Relaxed structures: Fm-3m PbSe(100) on Fm-3m SrS(100)

1 cell of PbSe(100) on 1 of SrS(100), with [01-1] along [011]; the film is strained by −1.9% and −1.9% in the plane and +0.7% along its normal. The learned potential PET-MAD placed the film on the substrate, for up to three pairs of terminations. DFT then relaxed up to 6 Å on each side of the interface, with the rest of the substrate held and the rest of the film rigid, and the same atoms of each slab alone.

The interface (8 Pb, 6 S, 8 Se and 6 Sr atoms), relaxed in r2SCAN+rVV10:
28
Lattice="4.2603 0 0 0 4.2603 0 0 0 53.76" pbc="T T F"
S 0.004 0.003 7.037
Sr 2.134 2.133 7.083
Sr 0.005 0.004 10.025
S 2.133 2.134 10.04
S 0 0 13.047
Sr 2.13 2.13 13.047
Sr 0 0 16.059
S 2.13 2.13 16.059
Sr 2.131 2.128 19.069
S 0.001 4.259 19.062
S 2.132 2.126 22.07
Sr 0.001 4.256 22.075
Pb 2.134 2.125 25.125
Se 0.005 4.254 25.15
Se 2.139 2.125 28.215
Pb 0.009 4.255 28.245
Pb 2.136 2.122 31.299
Se 0.006 4.253 31.299
Se 2.136 2.122 34.394
Pb 0.006 4.253 34.394
Pb 2.136 2.122 37.489
Se 0.006 4.253 37.489
Se 2.136 2.122 40.584
Pb 0.006 4.253 40.584
Pb 2.135 2.122 43.787
Se 0.005 4.25 43.779
Se 2.133 2.125 46.707
Pb 0 4.255 46.692

The strained slab of Fm-3m PbSe(100) alone (8 Pb and 8 Se atoms), relaxed in r2SCAN+rVV10:
16
Lattice="4.2603 0 0 0 4.2603 0 0 0 34.56" pbc="T T F"
Se 0.006 4.252 6.542
Pb 2.135 2.122 6.565
Se 2.136 2.121 9.469
Pb 0.006 4.251 9.466
Pb 2.138 2.121 12.639
Se 0.007 4.251 12.639
Se 2.138 2.121 15.734
Pb 0.007 4.251 15.734
Pb 2.138 2.121 18.829
Se 0.007 4.251 18.829
Se 2.138 2.121 21.923
Pb 0.007 4.251 21.923
Pb 2.137 2.12 25.127
Se 0.007 4.249 25.119
Se 2.135 2.123 28.047
Pb 0.001 4.254 28.032
